Relaxed surfaces of Y6MoO12 (R-3)

Miller indices refer to the conventional cell with roughly a = 9.7 Å, c = 9.3 Å. A slab's termination, or an adsorbate's site, needn't be the most stable one. Unless it was free, the lattice is the bulk crystal's, which may come from another functional.

A (0001) slab (3 Mo, 36 O and 18 Y atoms), relaxed in RPBE:
57
Lattice="9.8912 0 0 4.9456 8.566 0 0 0 23.7414" pbc="T T F"
O 1.621 0.357 7.766
O 8.771 1.225 7.766
O 4.445 6.984 7.766
O 11.109 4.142 8.094
O 7.924 5.441 8.094
O 10.641 7.55 8.094
Mo 0 0 8.568
Y 9.042 3.588 8.589
Y 12.154 6.037 8.589
Y 8.477 7.507 8.589
Y 6.474 0.91 9.007
Y 2.497 2.505 9.007
Y 5.866 5.151 9.007
O 4.152 1.023 9.254
O 6.93 3.084 9.254
O 3.755 4.459 9.254
O 10.406 1.646 9.844
O 6.114 7.297 9.844
O 13.154 8.189 9.844
O 9.208 4.231 10.798
O 11.515 5.858 10.798
O 8.951 7.043 10.798
O 6.212 1.184 11.224
O 2.865 2.595 11.224
O 5.76 4.788 11.224
Y 4.103 0.74 11.655
Y 7.199 3.184 11.655
Y 3.535 4.643 11.655
Mo 9.891 5.711 11.871
Y 10.734 2.115 12.086
Y 6.356 6.779 12.086
Y 12.584 8.238 12.086
O 2.081 0.261 12.518
O 8.625 1.672 12.518
O 4.131 6.634 12.518
O 10.831 4.379 12.943
O 8.268 5.563 12.943
O 10.575 7.19 12.943
O 4.431 1.209 13.897
O 6.629 3.233 13.897
O 3.777 4.124 13.897
O 10.685 1.833 14.488
O 6.136 6.962 14.488
O 12.853 8.337 14.488
Y 2.448 0.351 14.734
Y 8.363 1.945 14.734
Y 4.025 6.27 14.734
Mo 4.946 2.855 15.174
Y 11.306 3.914 15.153
Y 7.628 5.384 15.153
Y 10.74 7.834 15.153
O 9.141 3.872 15.648
O 11.859 5.981 15.648
O 8.674 7.28 15.648
O 6.066 1.63 15.976
O 3.325 2.498 15.976
O 5.447 4.438 15.976

A (0001) slab with H added as an adsorbate (1 H, 3 Mo, 36 O and 18 Y atoms, net moment 1 μB), relaxed in RPBE with the first 35 atoms held:
58
Lattice="9.8912 0 0 4.9456 8.566 0 0 0 23.7414" pbc="T T F"
O 1.621 0.357 6.516
O 8.771 1.225 6.516
O 4.445 6.984 6.516
O 11.109 4.142 6.844
O 7.924 5.441 6.844
O 10.641 7.55 6.844
Mo 0 0 7.318
Y 9.042 3.588 7.339
Y 12.154 6.037 7.339
Y 8.477 7.507 7.339
Y 6.474 0.91 7.757
Y 2.497 2.505 7.757
Y 5.866 5.151 7.757
O 4.152 1.023 8.004
O 6.93 3.084 8.004
O 3.755 4.459 8.004
O 10.406 1.646 8.594
O 6.114 7.297 8.594
O 13.154 8.189 8.594
O 9.208 4.231 9.548
O 11.515 5.858 9.548
O 8.951 7.043 9.548
O 6.212 1.184 9.974
O 2.865 2.595 9.974
O 5.76 4.788 9.974
Y 4.103 0.74 10.405
Y 7.199 3.184 10.405
Y 3.535 4.643 10.405
Mo 9.891 5.711 10.621
Y 10.734 2.115 10.836
Y 6.356 6.779 10.836
Y 12.584 8.238 10.836
O 2.081 0.261 11.268
O 8.625 1.672 11.268
O 4.131 6.634 11.268
O 10.837 4.368 11.699
O 8.236 5.557 11.705
O 10.574 7.241 11.697
O 4.365 1.295 12.658
O 6.673 3.243 12.651
O 3.738 4.096 12.678
O 10.672 1.832 13.24
O 6.137 6.982 13.25
O 12.883 8.329 13.255
Y 2.427 0.352 13.493
Y 8.424 1.911 13.504
Y 4.033 6.252 13.504
Mo 5.109 2.899 13.763
Y 11.283 3.937 13.904
Y 7.654 5.43 13.914
Y 10.757 7.842 13.903
O 9.129 3.868 14.423
O 11.859 5.987 14.422
O 8.68 7.308 14.422
O 6.067 1.582 14.682
O 5.425 4.498 14.679
O 3.15 2.459 14.895
H 3.339 2.411 15.845

A (0001) slab with H added as an adsorbate (1 H, 3 Mo, 36 O and 18 Y atoms, net moment 1 μB), relaxed in RPBE with the first 35 atoms held:
58
Lattice="9.8912 0 0 4.9456 8.566 0 0 0 23.7414" pbc="T T F"
O 1.621 0.357 6.516
O 8.771 1.225 6.516
O 4.445 6.984 6.516
O 11.109 4.142 6.844
O 7.924 5.441 6.844
O 10.641 7.55 6.844
Mo 0 0 7.318
Y 9.042 3.588 7.339
Y 12.154 6.037 7.339
Y 8.477 7.507 7.339
Y 6.474 0.91 7.757
Y 2.497 2.505 7.757
Y 5.866 5.151 7.757
O 4.152 1.023 8.004
O 6.93 3.084 8.004
O 3.755 4.459 8.004
O 10.406 1.646 8.594
O 6.114 7.297 8.594
O 13.154 8.189 8.594
O 9.208 4.231 9.548
O 11.515 5.858 9.548
O 8.951 7.043 9.548
O 6.212 1.184 9.974
O 2.865 2.595 9.974
O 5.76 4.788 9.974
Y 4.103 0.74 10.405
Y 7.199 3.184 10.405
Y 3.535 4.643 10.405
Mo 9.891 5.711 10.621
Y 10.734 2.115 10.836
Y 6.356 6.779 10.836
Y 12.584 8.238 10.836
O 2.081 0.261 11.268
O 8.625 1.672 11.268
O 4.131 6.634 11.268
O 8.171 5.557 11.723
O 10.658 7.223 11.733
O 10.904 4.199 11.765
O 4.467 1.17 12.649
O 3.856 4.089 12.648
O 6.54 3.255 12.653
H 10.116 0.611 13.241
O 6.13 7.007 13.321
O 12.938 8.334 13.331
Y 2.628 0.311 13.537
O 10.505 1.487 13.461
Y 4.052 6.266 13.496
Y 8.118 1.992 13.559
Mo 4.894 2.901 13.903
Y 11.263 3.93 13.904
Y 7.643 5.409 13.862
Y 10.799 7.793 13.87
O 9.108 3.815 14.38
O 11.876 5.909 14.399
O 8.737 7.252 14.425
O 3.223 2.44 14.638
O 6.055 1.649 14.705
O 5.392 4.427 14.784
